Relaxed crystal structures

CsSb(PO4)2 (P-3), relaxed in r2SCAN+rVV10:
{"group": "P-3", "cell": {"a": 4.818, "c": 9.109}, "sites": [["Cs", "1a", 0, 0, 0], ["Sb", "1b", 0, 0, 0.5], ["P", "2d", "1/3", "2/3", 0.3088], ["O", "2d", "1/3", "2/3", 0.1467], ["O", "6g", 0.0502, 0.3497, 0.3722]]}

Cs3SbO4 (I-42m), relaxed in r2SCAN+rVV10:
{"group": "I-42m", "cell": {"a": 7.209, "c": 7.857}, "sites": [["Sb", "2a", 0, 0, 0], ["Cs", "2b", 0, 0, 0.5], ["Cs", "4d", 0, 0.5, 0.25], ["O", "8i", 0.1524, 0.1524, 0.1366]]}

CsHg3SbO6 (R-3), relaxed in r2SCAN+rVV10:
{"group": "R-3", "cell": {"a": 7.777, "c": 14.134}, "sites": [["Sb", "3a", 0, 0, 0], ["Cs", "3b", 0, 0, 0.5], ["Hg", "9d", 0.5, 0, 0.5], ["O", "18f", 0.1746, 0.2371, 0.0799]]}

Tl2BiSbO4 (C2), relaxed in r2SCAN+rVV10:
{"group": "C2", "cell": {"a": 7.458, "b": 10.123, "c": 5.522, "beta": 129.74}, "sites": [["Sb", "2a", 0, 0.087, 0], ["Bi", "2b", 0, 0.8976, 0.5], ["Tl", "2a", 0, 0.6403, 0], ["Tl", "2b", 0, 0.3522, 0.5], ["O", "4c", 0.2221, 0.9823, 0.9839], ["O", "4c", 0.7784, 0.0164, 0.5301]]}

TlPb4SbO6 (Cmm2), relaxed in r2SCAN+rVV10:
{"group": "Cmm2", "cell": {"a": 5.598, "b": 16.585, "c": 5.064}, "sites": [["Tl", "2a", 0, 0, 0], ["Pb", "4e", 0, 0.1642, 0.4739], ["Pb", "4e", 0, 0.3329, 0.9481], ["Sb", "2b", 0, 0.5, 0.5226], ["O", "4c", 0.25, 0.25, 0.7145], ["O", "8f", 0.2332, 0.4192, 0.6982]]}

TlPbSbO3 (P-1), relaxed in r2SCAN+rVV10:
{"group": "P-1", "cell": {"a": 5.637, "b": 5.141, "c": 8.295, "alpha": 90.32, "beta": 102.48, "gamma": 89.89}, "sites": [["Sb", "2i", 0.0918, 0.1858, 0.1674], ["Tl", "2i", 0.5849, 0.7135, 0.1628], ["Pb", "2i", 0.2572, 0.7635, 0.5046], ["O", "2i", 0.2217, 0.954, 0.0097], ["O", "2i", 0.398, 0.0477, 0.335], ["O", "2i", 0.93, 0.9947, 0.3249]]}

TlPb2SbO4 (Pmm2), relaxed in r2SCAN+rVV10:
{"group": "Pmm2", "cell": {"a": 5.491, "b": 5.569, "c": 5.074}, "sites": [["Tl", "1a", 0, 0, 0], ["Pb", "1c", 0.5, 0, 0.4688], ["Pb", "1d", 0.5, 0.5, 0.9492], ["Sb", "1b", 0, 0.5, 0.5251], ["O", "4i", 0.2438, 0.2648, 0.7003]]}

Cs2BiSbO4 (C2), relaxed in r2SCAN+rVV10:
{"group": "C2", "cell": {"a": 8.17, "b": 9.305, "c": 5.766, "beta": 122.14}, "sites": [["Sb", "2a", 0, 0.082, 0], ["Bi", "2b", 0, 0.9058, 0.5], ["Cs", "2a", 0, 0.6351, 0], ["Cs", "2b", 0, 0.3492, 0.5], ["O", "4c", 0.1728, 0.9505, 0.9627], ["O", "4c", 0.8275, 0.0481, 0.5564]]}
